Relaxed surfaces of MoW2N3 (P4/mmm)

Miller indices refer to the conventional cell with roughly a = 4.1 Å, c = 4.1 Å. A slab's termination, or an adsorbate's site, needn't be the most stable one. Unless it was free, the lattice is the bulk crystal's, which may come from another functional.

A (100) slab (4 Mo, 12 N and 8 W atoms), relaxed in r2SCAN with the first 12 atoms held:
24
Lattice="4.0773 0 0 0 4.109 0 0 0 29.1215" pbc="T T F"
N 0 0 11.479
W 2.039 0 11.479
Mo 0 2.054 11.479
N 2.039 0 13.533
N 0 2.054 13.533
W 2.039 2.054 13.533
N 0 0 15.588
W 2.039 0 15.588
Mo 0 2.054 15.588
N 2.039 0 17.642
N 0 2.054 17.642
W 2.039 2.054 17.642
N 0 0 6.989
Mo 0 2.054 7.442
W 2.039 0 7.462
W 2.039 2.054 9.308
N 2.039 0 9.371
N 0 2.054 9.357
N 0 0 19.678
W 2.039 0 19.797
Mo 0 2.054 19.814
W 2.039 2.054 21.666
N 2.039 0 21.772
N 0 2.054 21.78

A (001) slab (4 Mo, 12 N and 8 W atoms), relaxed in r2SCAN with the first 12 atoms held:
24
Lattice="4.109 0 0 0 4.109 0 0 0 29.0105" pbc="T T F"
N 2.054 0 11.447
N 0 2.054 11.447
Mo 2.054 2.054 11.447
N 0 0 13.486
W 2.054 0 13.486
W 0 2.054 13.486
N 2.054 0 15.525
N 0 2.054 15.525
Mo 2.054 2.054 15.525
N 0 0 17.563
W 2.054 0 17.563
W 0 2.054 17.563
N 2.054 0 7.363
N 0 2.054 7.363
Mo 2.054 2.054 7.438
W 2.054 0 9.305
W 0 2.054 9.305
N 0 0 9.432
N 2.054 0 19.669
N 0 2.054 19.669
Mo 2.054 2.054 19.694
W 2.054 0 21.56
W 0 2.054 21.56
N 0 0 22.006

A (110) slab (5 Mo, 15 N and 10 W atoms), relaxed in r2SCAN:
30
Lattice="4.0773 0 0 0 5.811 0 0 0 29.2675" pbc="T T F"
N 0 1.132 7.251
W 2.039 1.468 7.654
N 2.039 2.925 8.724
Mo 0 0.136 8.987
N 0 4.307 10.157
W 2.039 4.324 10.224
W 2.039 1.389 10.29
N 0 1.491 10.325
N 2.039 0.011 11.726
Mo 0 2.968 11.78
W 2.039 4.37 13.131
N 0 1.493 13.165
W 2.039 1.495 13.21
N 0 4.407 13.186
Mo 0 0.042 14.634
N 2.039 2.952 14.634
N 0 1.493 16.102
W 2.039 1.495 16.058
N 0 4.407 16.082
W 2.039 4.37 16.137
N 2.039 0.011 17.541
Mo 0 2.968 17.487
N 0 1.491 18.942
W 2.039 1.389 18.978
W 2.039 4.324 19.043
N 0 4.307 19.11
Mo 0 0.136 20.28
N 2.039 2.925 20.543
W 2.039 1.468 21.613
N 0 1.132 22.017

A (221) slab (16 Mo, 48 N and 32 W atoms), relaxed in r2SCAN:
96
Lattice="5.811 0 0 0 17.3135 0 0 0 25.6878" pbc="T T F"
N 5.751 0.379 7.454
Mo 2.846 3.767 7.478
N 2.846 9.191 7.514
W 1.398 1.489 8.21
W 4.294 1.489 8.211
N 5.751 5.739 8.21
N 2.846 14.297 8.174
W 1.32 10.228 8.283
W 4.372 10.228 8.283
N 1.326 3.392 8.547
N 4.365 3.392 8.547
N 1.392 12.006 8.647
N 4.299 12.006 8.647
Mo 2.846 7.723 8.931
Mo 5.751 16.267 8.897
N 2.846 0.788 9.304
W 1.406 5.324 9.29
W 4.285 5.324 9.291
W 1.438 13.858 9.34
W 4.252 13.859 9.339
N 5.751 9.55 9.482
Mo 5.751 2.8 10.078
N 1.385 7.198 10.096
N 4.306 7.198 10.096
N 1.398 15.818 10.081
N 4.293 15.818 10.081
Mo 2.845 11.494 10.272
W 1.334 0.433 10.785
W 4.357 0.433 10.785
N 2.846 4.782 10.75
W 1.45 9.123 10.84
W 4.242 9.123 10.841
N 5.751 13.407 10.784
N 1.391 2.385 11.41
N 4.3 2.385 11.41
Mo 2.846 15.316 11.443
Mo 5.751 6.734 11.519
N 1.39 11.025 11.534
N 4.301 11.025 11.534
W 1.42 4.331 12.095
W 4.272 4.331 12.095
W 1.348 12.994 12.138
W 4.344 12.994 12.138
N 5.751 17.265 12.132
N 2.846 8.614 12.213
Mo 2.845 1.886 12.756
N 1.393 6.219 12.844
N 4.298 6.219 12.844
N 1.393 14.875 12.844
N 4.299 14.876 12.844
Mo 5.751 10.551 12.932
N 5.751 3.823 13.475
W 4.254 16.757 13.55
W 1.366 8.107 13.593
W 4.325 8.106 13.593
N 2.846 12.486 13.556
W 1.438 16.757 13.55
N 1.396 1.412 14.153
N 4.295 1.413 14.153
Mo 2.846 5.704 14.169
Mo 5.751 14.435 14.245
N 1.395 10.053 14.278
N 4.296 10.053 14.278
W 1.336 3.315 14.847
W 4.355 3.315 14.847
N 5.751 7.656 14.937
W 1.451 12.004 14.903
W 4.239 12.005 14.903
N 2.846 16.344 14.904
Mo 5.751 0.943 15.416
N 1.401 5.239 15.592
N 4.291 5.239 15.592
Mo 2.846 9.638 15.61
N 1.388 13.933 15.607
N 4.303 13.933 15.607
N 2.846 2.887 16.206
W 1.347 15.892 16.349
W 4.343 15.893 16.348
W 1.379 7.114 16.397
W 4.312 7.113 16.397
N 5.751 11.65 16.384
Mo 5.751 4.714 16.757
Mo 2.845 13.484 16.79
N 1.394 0.432 17.041
N 4.297 0.431 17.041
N 1.459 9.045 17.141
N 4.232 9.046 17.141
W 1.466 2.21 17.405
W 4.225 2.209 17.405
N 2.846 6.699 17.478
W 1.388 10.949 17.477
W 4.303 10.949 17.477
N 5.751 15.454 17.514
N 5.751 3.247 18.174
Mo 5.751 8.671 18.21
N 2.846 12.059 18.234
